Relaxed structures: Pnma Mg2SiO4(010) on R3m InGaZnO4(11-20)

2 cells of Mg2SiO4(010) on 2 of InGaZnO4(11-20), with [001] along [2-201]; the film is strained by +3.5% and −1.0% in the plane and −0.6% along its normal. The learned potential PET-MAD placed the film on the substrate, for up to three pairs of terminations. DFT then relaxed up to 6 Å on each side of the interface, with the rest of the substrate held and the rest of the film rigid, and the same atoms of each slab alone.

The strained slab of Pnma Mg2SiO4(010) alone (56 Mg, 112 O and 28 Si atoms), relaxed in r2SCAN+rVV10:
196
Lattice="-3.822 8.5737 0 -11.4659 0 0 0 0 34.56" pbc="T T F"
O -12.527 7.824 6.669
Mg -14.438 7.981 6.958
Mg -12.525 4.206 7.357
O -9.45 4.362 7.359
O -4.607 7.106 7.39
O -2.609 3.034 7.527
Si -12.258 7.385 8.202
O -11.879 5.796 8.299
O -5.091 1.74 8.385
O -6.974 5.998 8.416
Si -3.934 2.902 8.525
O -11.513 3.037 8.475
Si -9.865 3.323 8.489
Si -5.845 7.165 8.476
O -2.623 0.076 8.554
O -9.121 1.89 8.572
Mg -7.081 1.633 8.724
O -4.585 4.353 8.661
Mg -8.87 5.773 8.651
O -13.822 7.544 8.768
Mg -1.561 1.715 8.878
Mg -3.548 5.973 8.988
O -11.413 8.331 9.254
Mg -4.132 0.52 9.826
O -3.146 2.372 9.919
O -9.694 4.268 9.88
Mg -6.058 4.839 9.891
O -5.084 6.718 9.918
Mg -9.791 0.53 9.951
Mg -11.669 4.747 10.035
O -7.037 2.929 10.229
O -8.941 7.16 10.19
O -11.849 0.963 10.266
O -2.325 5.208 10.304
O -5.47 1.073 11.428
Si -11.469 1.922 11.533
O -9.812 1.904 11.51
Si -6.061 2.579 11.504
O -12.123 3.393 11.499
Mg -8.636 3.627 11.523
Mg -2.928 3.583 11.526
O -4.976 3.816 11.517
O -7.321 5.387 11.479
Si -13.397 6.216 11.532
O -11.736 6.211 11.477
Si -7.969 6.866 11.491
O -14.008 7.702 11.516
Mg -10.513 7.862 11.485
Mg -4.845 7.896 11.521
O -6.911 8.129 11.489
O -11.861 0.988 12.813
O -6.997 2.904 12.81
O -13.772 5.275 12.813
O -8.908 7.191 12.81
Mg -9.792 0.504 12.991
Mg -4.06 0.504 12.99
Mg -11.703 4.791 12.991
Mg -5.971 4.791 12.99
O -7.72 0.018 13.169
O -3.03 2.391 13.171
O -9.631 4.304 13.169
O -4.941 6.677 13.171
O -5.072 1.487 14.466
Mg -7.153 1.71 14.466
Mg -1.406 1.671 14.466
O -9.328 1.891 14.467
Si -3.976 2.737 14.466
O -11.647 3.354 14.467
Si -9.986 3.363 14.467
O -4.661 4.194 14.466
O -6.982 5.774 14.466
Mg -9.064 5.997 14.466
Mg -3.317 5.958 14.466
O -11.239 6.178 14.467
Si -5.887 7.024 14.466
O -13.557 7.641 14.467
Si -11.897 7.649 14.467
O -6.572 8.481 14.466
O -7.721 0.017 15.765
O -3.033 2.389 15.763
O -9.632 4.304 15.765
O -4.944 6.676 15.763
Mg -9.793 0.504 15.942
Mg -4.06 0.504 15.942
Mg -11.704 4.791 15.942
Mg -5.971 4.791 15.942
O -11.864 0.989 16.12
O -6.994 2.905 16.12
O -13.774 5.276 16.12
O -8.905 7.192 16.12
O -5.367 1.1 17.418
Si -11.508 1.931 17.418
O -9.847 1.938 17.418
Si -6.051 2.558 17.418
O -12.164 3.403 17.418
Mg -8.624 3.624 17.418
Mg -2.874 3.585 17.418
O -4.957 3.808 17.419
O -7.278 5.387 17.418
Si -13.419 6.218 17.418
O -11.758 6.225 17.418
Si -7.962 6.845 17.418
O -14.075 7.69 17.418
Mg -10.536 7.911 17.418
Mg -4.785 7.872 17.418
O -6.868 8.095 17.419
O -11.861 0.988 18.716
O -6.997 2.904 18.713
O -13.772 5.275 18.716
O -8.908 7.191 18.713
Mg -9.792 0.504 18.894
Mg -4.06 0.504 18.893
Mg -11.703 4.791 18.894
Mg -5.971 4.791 18.893
O -7.72 0.018 19.072
O -3.03 2.391 19.074
O -9.631 4.304 19.072
O -4.941 6.677 19.074
O -5.072 1.487 20.369
Mg -7.153 1.71 20.369
Mg -1.406 1.671 20.369
O -9.328 1.891 20.37
Si -3.976 2.737 20.369
O -11.647 3.354 20.37
Si -9.986 3.363 20.37
O -4.661 4.194 20.369
O -6.982 5.774 20.369
Mg -9.064 5.997 20.369
Mg -3.317 5.958 20.369
O -11.239 6.178 20.37
Si -5.887 7.024 20.369
O -13.557 7.641 20.37
Si -11.897 7.649 20.37
O -6.572 8.481 20.369
O -7.721 0.017 21.668
O -3.033 2.389 21.666
O -9.632 4.304 21.668
O -4.944 6.676 21.666
Mg -9.793 0.504 21.845
Mg -4.06 0.504 21.845
Mg -11.704 4.791 21.845
Mg -5.971 4.791 21.845
O -11.864 0.989 22.023
O -6.994 2.905 22.023
O -13.774 5.276 22.023
O -8.905 7.192 22.023
Si -11.482 1.917 23.308
O -9.818 1.914 23.346
Si -6.06 2.581 23.339
O -12.1 3.4 23.28
Mg -2.941 3.597 23.321
O -4.997 3.834 23.334
Si -13.392 6.204 23.308
O -11.729 6.201 23.346
Si -7.971 6.868 23.339
O -14.01 7.686 23.28
Mg -4.852 7.883 23.321
O -6.908 8.121 23.334
O -5.441 1.088 23.385
Mg -8.621 3.617 23.37
O -7.352 5.375 23.385
Mg -10.532 7.904 23.37
O -11.864 0.912 24.538
O -13.775 5.199 24.538
O -7.042 2.89 24.627
O -8.953 7.177 24.627
Mg -9.758 0.449 24.784
Mg -11.669 4.736 24.784
O -3.174 2.41 24.919
O -5.085 6.697 24.919
Mg -4.136 0.57 24.986
Mg -6.047 4.857 24.986
O -9.498 4.178 25.255
O -11.409 8.465 25.255
Mg -1.597 1.718 25.907
Mg -3.508 6.005 25.907
O -11.7 3.124 25.982
O -13.611 7.411 25.982
Mg -7.018 1.592 26.139
Mg -8.929 5.879 26.139
O -2.666 0.101 26.239
O -4.577 4.388 26.239
O -9.492 1.651 26.415
Si -3.894 2.946 26.359
Si -10.108 3.158 26.437
O -11.403 5.938 26.415
Si -5.805 7.232 26.359
Si -12.019 7.445 26.437
O -5.066 1.776 26.484
O -6.976 6.063 26.484
O -2.537 3.084 27.312
O -4.448 7.371 27.312
Mg -12.218 4.16 27.558
Mg -14.129 8.447 27.558
O -10.24 3.864 27.868
O -12.151 8.151 27.868
